Relaxed structures: amorphous Si67Mg33 oxide

A learned potential made each cell by melting and quenching, and set its density. DFT then relaxed only the atoms.

A cell of the glass (Mg10O50Si20), relaxed in r2SCAN:
80
Lattice="10.2987 0 0 0 10.2987 0 0 0 10.2987" pbc="T T T"
Si 3.297 9.579 0.006
O 6.22 2.117 0.382
O 3.879 8.159 0.499
O 7.516 4.794 0.556
Mg 9.533 5.391 0.552
O 10.02 3.392 0.732
O 6.317 7.602 0.692
Si 3.446 6.656 0.865
Mg 7.358 0.632 1.256
O 1.919 6.87 1.32
O 2.424 10.184 1.251
Mg 6.816 3.468 1.699
O 5.705 9.977 1.913
Si 6.467 8.592 1.998
Si 9.864 2.577 2.107
O 4.29 5.976 2.091
O 8.021 9.102 2.082
O 0.333 1.116 2.213
O 9.864 6.391 2.181
O 8.229 2.199 2.41
Si 0.933 7.158 2.545
Si 1.51 0.057 2.562
O 0.763 8.854 2.816
O 6.048 7.574 3.257
Si 5.154 6.235 3.445
O 10.212 3.395 3.452
O 6.19 4.877 3.625
Mg 9.144 8.889 3.565
O 2.279 0.555 3.936
O 1.374 6.523 3.938
Mg 10.004 5.306 4.094
Mg 8.796 2.261 4.436
O 8.916 7.143 4.546
O 8.947 0.211 4.804
O 4.322 6.283 4.822
O 8.306 4.101 5.129
Si 6.781 4.601 5.176
Si 2.693 1.066 5.454
Mg 2.411 6.404 5.511
O 4.305 1.304 5.639
O 2.04 2.503 5.843
O 6.882 1.132 5.918
O 5.82 3.508 5.903
O 6.802 6.115 5.928
Si 8.067 7.217 5.873
O 7.36 8.699 6.053
Si 7.987 10.238 6.071
O 1.082 4.974 6.193
Si 5.564 1.968 6.425
Mg 5.032 7.246 6.532
O 2.178 10.276 6.528
O 3.213 7.869 6.594
Si 1.731 3.665 6.951
O 9.04 6.835 7.112
O 0.858 8.073 7.307
Si 2.265 8.891 7.386
O 8.77 0.136 7.469
Mg 9.752 4.877 7.536
O 3.142 4.223 7.654
O 5.473 1.871 8.029
O 0.559 3.211 7.966
Si 10.062 7.437 8.31
O 5.26 7.694 8.355
O 8.238 4.045 8.481
O 5.604 4.659 8.808
Si 4.008 4.398 9.043
O 7.446 6.539 9.006
O 2.434 9.265 8.957
Si 8.591 9.914 9.018
O 0.035 6.082 9.113
O 7.117 9.296 9.209
Mg 9.491 2.604 9.282
Si 7.151 4.957 9.28
O 9.586 8.653 9.251
Si 6.446 7.796 9.385
Si 5.036 1.814 9.631
O 4.371 0.371 9.837
O 3.897 2.98 9.823
O 3.434 5.618 9.928
O 8.797 0.875 9.975

A cell of the glass (Mg10O50Si20), relaxed in r2SCAN:
80
Lattice="10.2987 0 0 0 10.2987 0 0 0 10.2987" pbc="T T T"
Si 2.166 4.118 0.151
O 7.783 7.072 0.214
O 6.764 9.548 0.315
O 3.7 4.418 0.525
Si 7.565 5.541 0.743
O 1.298 7.674 0.98
Si 5.322 9.981 1.038
O 6.04 5.257 1.25
O 4.498 8.679 1.277
O 1.25 3.775 1.437
O 8.496 1.735 1.504
Si 4.567 4.856 1.85
O 9.96 9.64 1.913
O 8.598 5.417 1.97
Si 0.743 8.432 2.346
O 5.731 0.478 2.376
Si 9.461 0.798 2.413
Mg 6.775 2.053 2.719
O 4.695 3.403 2.702
O 3.853 5.97 2.692
Mg 3.604 7.88 2.708
O 0.572 1.659 2.838
Si 0.963 3.26 2.9
O 2.041 9.196 2.931
Si 8.56 4.763 3.429
O 0.261 7.341 3.394
O 7.38 3.704 3.56
O 10.091 4.121 3.631
O 8.673 0.574 3.819
O 2.23 3.518 3.89
Mg 1.927 0.438 4.074
Si 3.816 2.999 4.058
Mg 5.086 0.083 4.187
O 3.63 1.403 4.187
O 4.258 8.579 4.491
O 8.4 5.842 4.635
O 6.459 1.449 4.791
Mg 0.76 6.167 4.794
Si 8.017 1.114 5.208
O 4.546 3.754 5.292
Mg 6.606 3.458 5.402
O 0.732 1.036 5.579
O 2.555 6.617 5.601
Si 3.328 8.071 5.713
O 8.587 2.489 5.783
O 2.254 9.326 5.91
Mg 0.181 2.975 6.115
O 10.132 4.958 6.245
Si 8.623 5.557 6.251
O 7.988 10.233 6.332
Mg 3.347 4.826 6.464
Si 1.157 10.258 6.691
O 7.321 4.763 6.799
O 2.046 3.296 6.923
O 8.754 7.024 6.967
O 4.254 8.008 7.037
O 10.286 9.242 7.154
Si 7.763 0.197 7.918
Si 9.502 8.076 7.9
O 1.742 0.778 7.954
O 4.078 1.962 7.964
O 4.51 5.509 7.983
O 6.16 0.332 8.107
Si 2.483 2.232 8.056
Si 4.319 7.084 8.359
Mg 6.297 4.54 8.508
O 8.677 1.232 8.649
O 8.12 8.865 8.584
Si 5.268 1.442 8.933
O 0.203 7.451 8.959
O 5.717 7.549 9.068
O 6.213 2.698 9.245
O 2.947 7.405 9.186
O 2.08 2.825 9.507
O 7.882 4.537 9.838
O 1.458 5.4 9.787
Si 1.506 7.015 9.836
Si 6.988 8.229 9.763
Mg 8.107 2.523 9.954
O 4.67 0.741 10.256

A cell of the glass (Mg10O50Si20), relaxed in r2SCAN:
80
Lattice="10.2987 0 0 0 10.2987 0 0 0 10.2987" pbc="T T T"
O 2.737 5.035 0.064
Si 5.781 7.655 0.064
O 9.72 7.99 0.238
O 1.733 2.469 0.262
O 5.8 1.87 0.368
O 1.02 10.285 0.364
Si 4.322 5.002 0.52
Mg 4.679 0.343 0.669
O 4.854 6.521 0.734
O 8.85 5.465 0.956
O 1.824 8.029 1.122
Si 8.483 3.869 1.245
O 5.846 8.939 1.16
O 9.846 3.13 1.807
O 4.253 4.243 1.925
Mg 5.494 2.742 2.092
O 7.323 3.445 2.293
O 4.343 0.899 2.5
Si 6.681 9.164 2.658
Si 1.616 7.978 2.762
O 7.862 8.04 2.758
O 7.119 0.366 2.896
O 0.101 7.513 3.091
Mg 2.933 4.949 3.18
Si 0.144 2.969 3.339
O 2.622 6.925 3.465
O 1.838 9.427 3.489
O 0.425 1.369 3.71
O 1.284 4.066 3.704
Mg 7.825 2.033 3.768
Si 9.019 7.771 3.893
O 5.646 8.636 3.868
Si 4.259 1.263 4.045
O 5.045 2.717 4.04
O 9.229 3.361 4.327
Si 1.477 0.372 4.466
O 2.768 1.335 4.622
O 4.18 5.148 4.728
O 9.164 9.17 4.745
O 8.796 6.485 4.857
Mg 10.112 4.932 5.101
O 5.076 0.477 5.219
Si 5.046 3.873 5.248
Mg 3.629 6.966 5.167
Si 5.642 9.286 5.363
O 8.108 1.252 5.629
O 6.604 4.069 5.561
Si 8.434 10.011 5.944
O 1.234 10.064 5.992
Mg 7.531 5.695 6.181
O 4.59 8.406 6.241
O 7.019 9.235 6.177
O 4.164 3.237 6.406
Mg 7.641 2.823 6.738
O 0.902 5.261 6.766
O 8.858 4.368 7.034
Mg 2.836 4.653 6.964
O 3.58 6.435 7.209
O 6.258 6.572 7.204
O 9.331 9.867 7.301
Si 4.909 7.293 7.529
Si 0.637 9.973 7.53
Si 10.056 5.034 7.918
Mg 4.244 2.163 8.029
O 6.294 2.431 8.151
O 1.071 1.044 8.295
O 2.768 3.382 8.41
O 1.093 8.767 8.603
O 9.318 6.289 8.666
O 5.025 8.105 8.98
O 0.422 4.261 9.185
O 3.425 0.742 9.484
Si 6.415 2.96 9.664
Si 1.898 3.812 9.663
Si 1.851 1.059 9.751
O 5.375 4.266 9.81
O 7.945 3.365 10.061
O 7.279 7.198 10.084
Si 8.809 6.687 10.163
Si 0.843 8.715 10.267

A cell of the glass (Mg10O50Si20), relaxed in r2SCAN:
80
Lattice="10.2987 0 0 0 10.2987 0 0 0 10.2987" pbc="T T T"
Mg 3.989 3.87 0.069
O 5.989 4.045 0.071
Si 5.818 8.949 0.29
O 4.988 7.545 0.382
Si 8.819 9.452 0.391
O 9.928 8.205 0.602
O 7.39 8.754 0.77
O 2.261 7.391 0.855
Si 10.287 1.603 1.027
O 6.634 1.712 1.033
O 3.996 2.133 1.085
O 5.036 9.986 1.221
O 9.336 0.311 1.382
O 3.808 5.355 1.445
Si 3.768 6.98 1.362
O 1.502 1.462 1.458
O 9.462 2.89 1.485
O 8.191 5.364 1.575
Si 5.223 1.243 1.706
Mg 6.308 4.905 1.806
O 0.375 5.244 1.905
Mg 9.457 6.847 2.028
Si 9.349 4.355 2.145
Mg 2.901 1.821 2.806
O 4.145 7.528 2.828
Mg 1.987 5.09 2.979
O 4.998 1.281 3.289
O 6.375 4.278 3.586
O 9.048 4.15 3.724
O 2.018 3.33 3.781
O 9.301 7.46 3.867
O 1.579 6.493 4.133
Si 4.567 7.999 4.326
O 5.991 8.776 4.368
O 0.891 9.016 4.43
Si 7.63 4.118 4.538
O 2.261 1.011 4.562
Si 0.452 7.449 4.667
Mg 6.02 0.508 4.809
Mg 7.954 8.579 4.779
O 3.498 9.08 4.863
O 8.086 0.23 4.993
O 10.232 2.022 5.002
Si 1.501 2.425 5.019
Si 2.072 9.792 5.212
O 4.621 6.675 5.299
O 7.651 2.684 5.358
Si 8.8 1.541 5.6
O 7.772 5.288 5.655
O 0.185 7.15 6.275
O 2.052 2.964 6.441
O 7.514 7.818 6.526
O 1.724 9.901 6.727
O 5.584 0.252 6.76
Si 7.541 6.249 6.909
Si 4.494 6.339 6.903
O 9.131 1.39 7.192
O 3.486 5.122 7.226
Mg 5.934 8.653 7.209
O 6.012 5.97 7.481
Si 2.274 4.073 7.618
O 0.875 4.909 7.64
O 4.14 7.767 7.594
Si 0.087 6.32 7.657
O 8.794 6.049 7.962
Mg 2.747 9.134 8.062
Si 5.153 0.619 8.265
O 3.629 0.5 8.627
Si 9.104 1.345 8.768
O 5.711 2.009 8.821
O 0.838 7.168 8.852
O 2.653 3.366 9.025
O 5.884 9.553 9.059
O 8.701 10.103 9.214
O 8.132 2.51 9.342
O 0.17 1.634 9.639
O 1.689 9.496 9.719
Mg 2.306 1.301 9.816
Si 6.659 2.643 9.973
Si 1.154 8.084 10.156

A cell of the glass (Mg10O50Si20), relaxed in r2SCAN:
80
Lattice="10.2987 0 0 0 10.2987 0 0 0 10.2987" pbc="T T T"
O 1.917 7 0.01
O 3.411 1.152 0.092
O 0.985 2.376 0.323
O 8.546 2.584 0.258
O 4.646 6.62 0.255
Si 8.344 8.473 0.294
O 8.468 10.049 0.334
Si 3.182 6.437 0.931
Mg 7.341 1.377 1.136
O 5.556 2.482 1.178
O 3.054 4.902 1.376
Mg 1.944 0.632 1.468
O 5.279 8.816 1.463
O 0.759 8.936 1.491
Mg 1.744 3.502 1.785
O 8.653 7.839 1.769
Mg 4.638 3.853 2.174
O 3.163 7.462 2.225
Si 10.037 8.172 2.536
O 3.208 2.373 2.62
Si 4.21 8.604 2.651
O 0.475 6.773 2.815
O 3.387 10.058 2.845
O 0.629 1.27 2.886
O 8.122 0.975 3.108
Si 3.861 1.218 3.498
O 1.043 4.176 3.491
Si 9.702 0.59 3.676
O 5.467 1.066 3.708
O 9.808 9.248 3.713
O 5.425 4.307 3.853
Si 0.577 5.635 3.959
O 4.83 8.181 4.092
Si 6.978 1.16 4.311
O 9.354 5.527 4.494
Mg 0.969 2.573 4.708
O 7.222 2.638 4.925
O 3.11 1.41 4.961
O 1.514 6.286 5.092
O 9.822 1.212 5.152
Si 6.243 4.005 5.155
O 7.265 10.165 5.242
O 7.167 5.249 5.718
Si 4.595 8.09 5.697
Si 8.539 6.039 5.76
O 8.433 7.678 5.778
O 3.681 9.372 6.099
Si 3.635 0.693 6.348
O 3.726 6.854 6.29
Si 7.444 8.929 6.278
O 0.173 3.494 6.385
O 6.018 8.189 6.434
O 5.413 3.643 6.5
Si 2.126 6.602 6.549
O 5.133 1.116 6.707
Mg 9.14 2.044 6.777
O 9.48 5.869 7.129
O 1.443 7.894 7.254
O 2.551 0.793 7.475
Si 5.78 2.418 7.506
Si 0.285 4.631 7.515
O 1.767 5.315 7.488
O 7.356 2.09 7.642
Mg 9.772 8 7.627
O 8.264 9.395 7.58
Mg 2.872 9.094 8.138
O 9.964 1.537 8.555
O 4.926 2.669 8.85
Mg 7.905 0.627 8.922
O 10.178 4.122 8.988
Mg 1.786 1.258 9.121
O 4.494 8.713 9.059
O 1.565 9.583 9.533
O 9.735 7.926 9.69
Si 9.889 2.665 9.755
O 6.162 0.64 9.905
O 6.967 7.875 9.989
Si 4.946 1.672 10.183
Si 5.342 8.098 10.231
Si 0.964 8.319 10.278

A cell of the glass (Mg10O50Si20), relaxed in r2SCAN:
80
Lattice="10.2987 0 0 0 10.2987 0 0 0 10.2987" pbc="T T T"
O 9.5 3.149 0.14
O 9.79 0.565 0.413
O 3.206 3.132 0.367
Mg 3.481 9.5 0.569
Si 1.026 0.433 0.729
Mg 8.07 1.45 0.778
Si 6.625 8.826 1.184
O 2.787 6.653 1.381
O 1.547 9.285 1.402
Si 9.495 3.856 1.548
O 8.874 5.376 1.503
O 6.942 0.054 1.646
O 4.096 0.879 1.609
Si 3.089 2.142 1.621
O 7.85 7.833 1.568
O 1.564 1.559 1.842
O 5.177 8.495 1.922
O 8.349 2.826 2.343
Si 8.812 6.777 2.292
O 0.113 7.292 2.372
O 0.484 3.957 2.543
Mg 4.358 6.707 2.538
O 5.202 4.956 2.743
Si 0.969 8.659 2.808
Mg 5.463 0.402 2.916
Mg 1.378 5.714 2.885
O 3.225 3.025 3.008
O 10.12 9.705 3.286
Si 4.143 4.267 3.698
O 8.268 6.546 3.793
O 2.178 8.46 3.833
Mg 1.328 2.655 3.984
Si 8.2 2.653 3.964
O 3.068 5.485 3.99
O 6.734 1.975 4.23
O 9.33 1.605 4.473
Si 10.153 0.205 4.702
O 4.606 0.74 4.741
O 8.502 4.049 4.673
O 0.292 5.827 4.719
Si 9.015 5.601 4.902
O 1.345 0.772 4.972
O 4.745 3.481 5.012
Mg 2.908 9.886 5.129
Si 5.438 2.038 5.304
O 1.819 3.616 5.629
Mg 2.033 5.794 5.705
O 9.509 9.463 5.751
O 8.369 5.991 6.332
O 5.947 1.973 6.842
O 3.075 6.968 6.854
O 2.879 9.597 7.112
Si 1.554 3.548 7.201
Si 9.443 9.02 7.333
O 0.971 5.102 7.438
O 0.051 7.659 7.561
O 5.196 8.512 7.59
O 7.38 3.987 7.706
Si 3.579 8.224 7.658
O 7.881 8.736 7.689
O 0.671 2.346 7.752
Si 7.852 5.516 7.793
Mg 1.614 0.539 7.96
O 2.976 3.418 8.006
O 10.062 10.233 8.136
Si 6.542 2.686 8.216
O 6.68 6.493 8.333
Si 0.257 6.254 8.356
Si 6.554 8.115 8.367
O 9.112 5.7 8.802
Mg 9.534 1.764 8.943
O 7.504 1.741 9.089
O 5.311 3.242 9.123
Si 3.816 3.803 9.323
O 3.312 8.016 9.373
O 3.725 5.409 9.531
O 1.198 6.43 9.651
O 2.134 0.466 9.844
O 6.384 8.688 9.883
Si 2.752 6.587 10.075
